Relaxed surfaces of CsGe9Ni27Te18 (P-6m2)

Miller indices refer to the conventional cell with roughly a = 11.7 Å, c = 11.1 Å. A slab's termination, or an adsorbate's site, needn't be the most stable one. Unless it was free, the lattice is the bulk crystal's, which may come from another functional.

A (0001) slab with H2O added as an adsorbate (Cs2Ge18H2Ni54OTe36), relaxed in r2SCAN+rVV10 with the first 91 atoms held:
113
Lattice="11.6927 0 0 0 20.2523 0 0 0 26.9868" pbc="T T F"
Cs 0 0.005 6.79
Te 0 2.305 9.673
Te 3.902 2.253 9.656
Te 7.79 2.253 9.656
Te 1.957 5.638 9.662
Te 5.846 5.628 9.663
Te 9.736 5.638 9.662
Te 0 9.004 9.665
Te 3.903 9.005 9.661
Te 7.79 9.005 9.661
Te 1.949 12.375 9.666
Te 5.846 12.364 9.661
Te 9.744 12.375 9.666
Te 0 15.744 9.659
Te 3.904 15.738 9.665
Te 7.788 15.738 9.665
Te 1.991 19.101 9.673
Te 5.846 19.125 9.662
Te 9.701 19.101 9.673
Ni 1.949 1.126 10.895
Ni 5.846 1.123 10.901
Ni 9.744 1.126 10.895
Ni 0 4.533 10.912
Ni 3.9 4.502 10.905
Ni 7.793 4.502 10.905
Ni 1.954 7.883 10.908
Ni 5.846 7.875 10.911
Ni 9.739 7.883 10.908
Ni 0 11.256 10.913
Ni 3.895 11.252 10.913
Ni 7.797 11.252 10.913
Ni 1.948 14.625 10.908
Ni 5.846 14.612 10.909
Ni 9.744 14.625 10.908
Ni 0 18.002 10.897
Ni 3.917 17.987 10.914
Ni 7.776 17.987 10.914
Ge 0 0 12.234
Ni 3.897 2.25 12.237
Ni 7.796 2.25 12.237
Ge 5.846 3.376 12.243
Ni 1.95 5.624 12.243
Ni 5.846 5.627 12.247
Ni 9.742 5.624 12.243
Ge 3.899 6.75 12.226
Ge 7.794 6.75 12.226
Ge 0 6.751 12.243
Ni 0 9.002 12.241
Ni 3.899 9.002 12.234
Ni 7.794 9.002 12.234
Ge 1.948 10.128 12.227
Ge 9.744 10.128 12.227
Ni 1.949 12.376 12.25
Ni 5.846 12.374 12.236
Ni 9.743 12.376 12.25
Ge 0 13.502 12.243
Ge 3.896 13.501 12.228
Ge 7.797 13.501 12.228
Ni 0 15.753 12.24
Ni 3.896 15.75 12.244
Ni 7.797 15.75 12.244
Ge 5.846 16.877 12.244
Ni 5.846 19.128 12.246
Ge 3.898 0.002 12.26
Ge 7.795 0.002 12.26
Ni 0 2.248 12.251
Ge 1.95 3.374 12.259
Ge 9.742 3.374 12.259
Ge 5.846 10.126 12.253
Ge 1.948 16.876 12.261
Ge 9.745 16.876 12.261
Ni 1.948 19.128 12.253
Ni 9.745 19.128 12.253
Ni 1.951 1.126 13.574
Ni 5.846 1.13 13.574
Ni 9.742 1.126 13.574
Ni 0 4.486 13.578
Ni 3.898 4.499 13.578
Ni 7.795 4.499 13.578
Ni 1.929 7.861 13.573
Ni 5.846 7.876 13.59
Ni 9.763 7.861 13.573
Ni 0 11.249 13.586
Ni 3.897 11.252 13.592
Ni 7.795 11.252 13.592
Ni 1.947 14.628 13.582
Ni 9.746 14.628 13.582
Ni 5.846 14.659 13.575
Ni 0 18.001 13.576
Ni 3.893 18.009 13.579
Ni 7.8 18.009 13.579
Te 0 2.241 14.825
Te 3.895 2.248 14.82
Te 7.798 2.248 14.821
Te 1.942 5.616 14.821
Te 5.846 5.607 14.82
Te 9.751 5.616 14.821
Te 0 9.001 14.823
Te 3.864 8.983 14.816
Te 7.828 8.984 14.816
Te 1.944 12.381 14.828
Te 5.846 12.429 14.809
Te 9.748 12.38 14.828
Te 0 15.756 14.823
Te 3.89 15.765 14.823
Te 7.802 15.765 14.823
Te 1.944 19.133 14.825
Te 5.846 19.132 14.821
Te 9.749 19.133 14.825
H 5.74 6.926 17.136
Cs 5.838 10.219 17.814
O 5.785 7.299 18.033
H 5.917 6.528 18.592
